Relaxed crystal structures

GeAsSe (Pnna), relaxed in HSE06+D3:
{"group": "Pnna", "cell": {"a": 5.059, "b": 10.062, "c": 11.329}, "sites": [["Ge", "4c", 0.25, 0, 0.2372], ["Ge", "4d", 0.7061, 0.25, 0.25], ["As", "8e", 0.079, 0.5865, 0.8764], ["Se", "8e", 0.0759, 0.6569, 0.3946]]}

SiAsSe (Pnna), relaxed in HSE06+D3:
{"group": "Pnna", "cell": {"a": 4.906, "b": 9.755, "c": 11.511}, "sites": [["Si", "4c", 0.25, 0, 0.2367], ["Si", "4d", 0.7022, 0.25, 0.25], ["As", "8e", 0.073, 0.5897, 0.8705], ["Se", "8e", 0.0666, 0.6532, 0.3891]]}

SnAsSe (Pnna), relaxed in HSE06+D3:
{"group": "Pnna", "cell": {"a": 5.413, "b": 10.704, "c": 11.212}, "sites": [["Sn", "4c", 0.25, 0, 0.2364], ["Sn", "4d", 0.7099, 0.25, 0.25], ["As", "8e", 0.0887, 0.5802, 0.8866], ["Se", "8e", 0.0944, 0.6656, 0.4044]]}

GeSbSe (Pnna), relaxed in HSE06+D3:
{"group": "Pnna", "cell": {"a": 5.317, "b": 10.649, "c": 11.737}, "sites": [["Ge", "4c", 0.25, 0, 0.2408], ["Ge", "4d", 0.6774, 0.25, 0.25], ["Sb", "8e", 0.0745, 0.5997, 0.8866], ["Se", "8e", 0.0795, 0.6484, 0.3873]]}

GePSe (Pnna), relaxed in HSE06+D3:
{"group": "Pnna", "cell": {"a": 4.936, "b": 9.743, "c": 11.312}, "sites": [["Ge", "4c", 0.25, 0, 0.2337], ["Ge", "4d", 0.7155, 0.25, 0.25], ["P", "8e", 0.0867, 0.5779, 0.8649], ["Se", "8e", 0.0779, 0.6639, 0.3972]]}

SbSiSe (Pnna), relaxed in HSE06+D3:
{"group": "Pnna", "cell": {"a": 5.156, "b": 10.355, "c": 11.962}, "sites": [["Si", "4c", 0.25, 0, 0.2413], ["Si", "4d", 0.6754, 0.25, 0.25], ["Sb", "8e", 0.0692, 0.6029, 0.8823], ["Se", "8e", 0.0696, 0.6439, 0.3804]]}
